Relaxed structures: P63/mmc Mg(0001) on I-42d MgSiAs2(110)

16 cells of Mg(0001) on 3 of MgSiAs2(110), with [10-10] along [001]; the film is strained by −0.4% and −2.0% in the plane and +0.7% along its normal. The learned potential PET-MAD placed the film on the substrate, for up to three pairs of terminations. DFT then relaxed up to 6 Å on each side of the interface, with the rest of the substrate held and the rest of the film rigid, and the same atoms of each slab alone.

The interface (As66Mg113Si33), relaxed in r2SCAN+rVV10:
212
Lattice="-8.4044 6.5733 0 -3.5095 -13.1466 0 0 0 48" pbc="T T F"
As -9.522 -5.946 6.953
As -2.749 -5.946 6.953
As -4.381 0.627 6.953
As -5.035 -8.98 7.387
As -6.667 -2.406 7.387
As -8.299 4.167 7.387
Mg -9.073 -3.511 7.739
Mg -2.3 -3.511 7.739
Mg -3.932 3.062 7.739
Si -11.417 -6.702 7.833
Si -4.644 -6.702 7.833
Si -6.276 -0.128 7.833
As -4.5 -12.236 9.282
As -6.131 -5.662 9.282
As -7.763 0.911 9.282
Si -4.303 -9.877 9.446
Mg -8.592 -6.565 9.371
Mg -1.819 -6.565 9.371
Si -5.935 -3.303 9.446
Mg -3.451 0.008 9.371
Si -7.567 3.27 9.446
As -10.478 -2.567 9.679
As -3.705 -2.567 9.679
As -5.337 4.006 9.679
As -5.441 -9.171 11.406
As -7.073 -2.598 11.406
As -8.705 3.976 11.406
Si -7.689 -9.861 11.584
Mg -5.159 -6.578 11.562
Si -9.32 -3.288 11.584
Si -2.547 -3.288 11.584
Mg -6.791 -0.005 11.562
Mg -0.018 -0.005 11.562
As -9.481 -5.639 11.694
As -2.708 -5.639 11.694
As -4.34 0.935 11.694
As -8.669 -8.92 13.497
As -10.301 -2.346 13.497
As -3.528 -2.346 13.497
Mg -4.325 -9.86 13.648
Si -8.527 -6.573 13.648
Si -1.755 -6.573 13.648
Mg -5.957 -3.287 13.648
Si -3.386 0 13.648
Mg -7.589 3.287 13.648
As -6.284 -5.87 13.798
As -7.916 0.703 13.798
As -1.143 0.703 13.798
As -9.671 -5.87 15.584
As -2.898 -5.87 15.584
As -4.53 0.703 15.584
Si -5.141 -6.573 15.734
Mg -9.343 -3.287 15.734
Mg -2.571 -3.287 15.734
Si -6.773 0 15.734
Si 0 0 15.734
Mg -4.202 3.287 15.734
As -5.283 -8.92 15.885
As -6.915 -2.346 15.885
As -8.546 4.227 15.885
As -4.467 -12.206 17.67
As -6.099 -5.633 17.67
As -7.731 0.94 17.67
Si -4.325 -9.86 17.82
Mg -8.527 -6.573 17.82
Mg -1.755 -6.573 17.82
Si -5.957 -3.287 17.82
Mg -3.386 0 17.82
Si -7.589 3.287 17.82
As -10.487 -2.583 17.971
As -3.714 -2.583 17.971
As -5.346 3.99 17.971
As -5.468 -9.157 19.756
As -7.1 -2.583 19.756
As -8.732 3.99 19.756
Mg -5.141 -6.573 19.907
Si -9.343 -3.287 19.907
Si -2.571 -3.287 19.907
Mg -6.773 0 19.907
Mg 0 0 19.907
Si -4.202 3.287 19.907
As -9.485 -5.633 20.057
As -2.713 -5.633 20.057
As -4.344 0.94 20.057
As -8.669 -8.92 21.843
As -10.301 -2.346 21.843
As -3.528 -2.346 21.843
Mg -4.325 -9.86 21.993
Si -8.527 -6.573 21.993
Si -1.755 -6.573 21.993
Mg -5.957 -3.287 21.993
Si -3.386 0 21.993
Mg -7.589 3.287 21.993
As -6.284 -5.87 22.143
As -7.916 0.703 22.143
As -1.143 0.703 22.143
As -2.896 -5.858 23.916
As -9.695 -5.842 23.905
As -4.501 0.68 23.963
Si -5.118 -6.594 24.052
Mg -9.345 -3.271 24.084
Mg -2.584 -3.261 24.093
Si -6.752 -0.002 24.061
Si -0.02 0.003 24.083
Mg -4.18 3.269 24.063
As -6.909 -2.35 24.233
As -8.565 4.239 24.21
As -5.256 -8.934 24.252
As -7.767 0.972 25.94
As -4.483 -12.205 26.035
As -6.028 -5.652 25.999
Mg -8.489 -6.524 26.093
Si -5.874 -3.296 26.126
Mg -10.168 -0.037 26.13
Si -7.605 3.323 26.148
Si -4.277 -9.858 26.195
As -5.38 4.058 26.239
Mg -3.463 0.082 26.33
As -10.43 -2.62 26.37
As -3.67 -2.532 26.354
Mg -4.89 -6.643 28.117
Mg -11.643 -6.527 28.125
Mg -6.904 -0.027 28.133
As -5.471 -9.28 28.195
As -6.963 -2.685 28.15
As -8.694 3.981 28.165
Si -7.872 -9.691 28.268
Si -2.624 -3.373 28.321
Si -9.338 -3.275 28.402
As -2.398 -5.766 28.509
As -9.111 -5.685 28.478
As -4.474 1.043 28.603
Mg -6.885 -5.05 30.232
Mg -4.885 -2.562 30.262
Mg -4.586 -10.796 30.382
Mg -2.574 -8.353 30.412
Mg -8.806 -7.641 30.385
Mg -7.289 3.186 30.402
Mg -2.933 -0.078 30.491
Mg -9.064 0.736 30.574
Mg -7.957 -2.068 30.744
Mg -5.718 -7.903 30.786
Mg -3.867 -5.446 30.763
Mg -10.033 -4.66 30.792
Mg -1.928 -2.902 30.904
Mg -6.034 0.354 30.863
Mg -4.174 2.754 30.871
Mg -8.424 6.067 30.993
Mg -4.172 -9.096 33.14
Mg -6.478 -3.385 33.084
Mg -4.545 -0.926 33.134
Mg -2.279 -6.652 33.188
Mg -8.389 -5.825 33.155
Mg -2.587 1.588 33.177
Mg -8.773 2.409 33.198
Mg -6.807 4.864 33.165
Mg -7.268 -8.652 33.312
Mg -3.461 -3.786 33.33
Mg -9.53 -2.923 33.291
Mg -5.715 2.011 33.332
Mg -5.355 -6.228 33.361
Mg -11.465 -5.365 33.385
Mg -1.529 -1.293 33.403
Mg -7.633 -0.481 33.368
Mg -4.502 -10.859 35.867
Mg -2.574 -8.394 35.867
Mg -5.639 -7.983 35.867
Mg -8.704 -7.572 35.867
Mg -3.711 -5.518 35.867
Mg -6.776 -5.107 35.867
Mg -9.841 -4.696 35.867
Mg -1.783 -3.053 35.867
Mg -4.848 -2.642 35.867
Mg -7.913 -2.231 35.867
Mg -2.92 -0.177 35.867
Mg -5.986 0.234 35.867
Mg -9.051 0.645 35.867
Mg -4.058 2.699 35.867
Mg -7.123 3.11 35.867
Mg -8.26 5.985 35.867
Mg -4.229 -9.086 38.477
Mg -7.293 -8.675 38.477
Mg -2.3 -6.621 38.477
Mg -5.366 -6.21 38.477
Mg -8.431 -5.799 38.477
Mg -11.496 -5.388 38.477
Mg -3.438 -3.745 38.477
Mg -6.503 -3.334 38.477
Mg -9.568 -2.923 38.477
Mg -1.51 -1.28 38.477
Mg -4.575 -0.869 38.477
Mg -7.64 -0.458 38.477
Mg -2.647 1.596 38.477
Mg -5.712 2.007 38.477
Mg -8.777 2.418 38.477
Mg -6.849 4.883 38.477
Mg -4.503 -10.857 41.109
Mg -2.575 -8.392 41.109
Mg -5.64 -7.981 41.109
Mg -8.705 -7.57 41.109
Mg -3.712 -5.516 41.109
Mg -6.777 -5.105 41.109
Mg -9.842 -4.694 41.109
Mg -1.784 -3.051 41.109
Mg -4.849 -2.64 41.109
Mg -7.914 -2.229 41.109
Mg -2.921 -0.175 41.109
Mg -5.987 0.236 41.109
Mg -9.052 0.647 41.109
Mg -4.059 2.701 41.109
Mg -7.124 3.112 41.109
Mg -8.261 5.987 41.109

The strained slab of P63/mmc Mg(0001) alone (Mg80), relaxed in r2SCAN+rVV10:
80
Lattice="-8.4044 6.5733 0 -3.5095 -13.1466 0 0 0 24" pbc="T T F"
Mg -4.481 -10.843 6.765
Mg -2.552 -8.379 6.764
Mg -5.619 -7.967 6.763
Mg -8.684 -7.555 6.765
Mg -3.691 -5.504 6.762
Mg -6.755 -5.092 6.765
Mg -9.82 -4.68 6.778
Mg -1.762 -3.038 6.76
Mg -4.826 -2.626 6.765
Mg -7.891 -2.216 6.761
Mg -2.897 -0.161 6.763
Mg -5.965 0.249 6.765
Mg -9.029 0.659 6.766
Mg -4.037 2.714 6.763
Mg -7.102 3.125 6.765
Mg -8.236 6.001 6.763
Mg -4.192 -9.084 9.395
Mg -7.258 -8.674 9.393
Mg -2.265 -6.619 9.395
Mg -5.329 -6.208 9.395
Mg -8.393 -5.798 9.396
Mg -11.462 -5.388 9.396
Mg -3.401 -3.743 9.393
Mg -6.466 -3.332 9.395
Mg -9.532 -2.921 9.39
Mg -1.474 -1.28 9.392
Mg -4.539 -0.867 9.396
Mg -7.603 -0.456 9.393
Mg -2.611 1.599 9.396
Mg -5.677 2.008 9.395
Mg -8.742 2.419 9.396
Mg -6.813 4.885 9.395
Mg -4.48 -10.845 11.999
Mg -2.552 -8.381 11.999
Mg -5.617 -7.97 11.999
Mg -8.682 -7.559 11.999
Mg -3.689 -5.505 11.999
Mg -6.754 -5.094 11.999
Mg -9.819 -4.683 11.999
Mg -1.761 -3.04 11.999
Mg -4.826 -2.629 11.999
Mg -7.891 -2.218 11.999
Mg -2.898 -0.164 11.999
Mg -5.963 0.247 11.999
Mg -9.029 0.658 11.999
Mg -4.036 2.712 11.999
Mg -7.101 3.123 11.999
Mg -8.238 5.998 11.999
Mg -4.207 -9.073 14.609
Mg -7.271 -8.662 14.609
Mg -2.279 -6.608 14.609
Mg -5.344 -6.197 14.609
Mg -8.409 -5.786 14.609
Mg -11.474 -5.375 14.609
Mg -3.416 -3.732 14.609
Mg -6.481 -3.321 14.609
Mg -9.546 -2.91 14.609
Mg -1.488 -1.267 14.609
Mg -4.553 -0.856 14.609
Mg -7.618 -0.445 14.609
Mg -2.625 1.609 14.609
Mg -5.69 2.02 14.609
Mg -8.755 2.431 14.609
Mg -6.827 4.896 14.609
Mg -4.481 -10.844 17.24
Mg -2.553 -8.379 17.24
Mg -5.618 -7.968 17.24
Mg -8.683 -7.557 17.24
Mg -3.69 -5.503 17.24
Mg -6.755 -5.092 17.24
Mg -9.82 -4.681 17.24
Mg -1.762 -3.038 17.24
Mg -4.827 -2.627 17.24
Mg -7.892 -2.216 17.24
Mg -2.899 -0.162 17.24
Mg -5.965 0.249 17.24
Mg -9.029 0.66 17.24
Mg -4.037 2.714 17.24
Mg -7.102 3.125 17.24
Mg -8.239 6.001 17.24
